Relaxed structures: F-43m BN(110) on P42/mnm MgF2(100)

3 cells of BN(110) on 2 of MgF2(100), with [1-1-2] along [010]; the film is strained by +3.7% and −3.2% in the plane and −0.1% along its normal. The learned potential PET-MAD placed the film on the substrate, for up to three pairs of terminations. DFT then relaxed up to 6 Å on each side of the interface, with the rest of the substrate held and the rest of the film rigid, and the same atoms of each slab alone.

The strained slab of F-43m BN(110) alone (33 B and 33 N atoms), relaxed in r2SCAN+rVV10:
66
Lattice="0 4.5863 0 -6.0533 0 0 0 0 25.92" pbc="T T F"
N -2.538 0.534 6.599
N -4.556 2.063 6.599
N -0.521 3.592 6.599
B -1.138 0.315 6.811
B -3.155 1.844 6.811
B -5.173 3.373 6.811
B -5.072 1.225 7.807
N -0.525 1.249 7.832
N -2.543 2.778 7.832
B -1.037 2.754 7.808
N -4.561 4.307 7.832
B -3.055 4.283 7.807
N -2.55 0.462 9.141
N -4.567 1.991 9.142
N -0.532 3.52 9.142
B -1.033 0.462 9.153
B -3.051 1.991 9.153
B -5.069 3.519 9.153
B -5.062 1.233 10.409
N -0.53 1.231 10.409
N -2.548 2.76 10.409
B -1.026 2.762 10.409
N -4.566 4.289 10.409
B -3.044 4.29 10.409
N -2.548 0.467 11.685
B -1.026 0.469 11.685
N -4.566 1.996 11.685
B -3.044 1.997 11.685
B -5.062 3.526 11.685
N -0.53 3.524 11.685
B -5.062 1.233 12.96
N -0.53 1.231 12.96
N -2.548 2.76 12.96
B -1.026 2.762 12.96
N -4.566 4.289 12.96
B -3.044 4.29 12.96
N -2.548 0.467 14.236
B -1.026 0.469 14.236
N -4.566 1.996 14.236
B -3.044 1.997 14.236
B -5.062 3.526 14.236
N -0.53 3.524 14.236
B -5.062 1.233 15.511
N -0.53 1.231 15.511
N -2.548 2.76 15.511
B -1.026 2.762 15.511
N -4.566 4.289 15.511
B -3.044 4.29 15.511
N -2.55 0.466 16.776
B -1.029 0.465 16.76
N -4.568 1.995 16.776
B -3.047 1.994 16.76
B -5.064 3.523 16.76
N -0.532 3.524 16.776
B -5.068 1.23 18.101
N -0.523 1.253 18.082
N -2.541 2.781 18.082
B -1.032 2.759 18.101
N -4.558 4.31 18.082
B -3.05 4.288 18.101
B -1.139 0.31 19.096
B -3.156 1.839 19.096
B -5.174 3.368 19.096
N -2.537 0.534 19.316
N -4.555 2.062 19.316
N -0.519 3.591 19.316
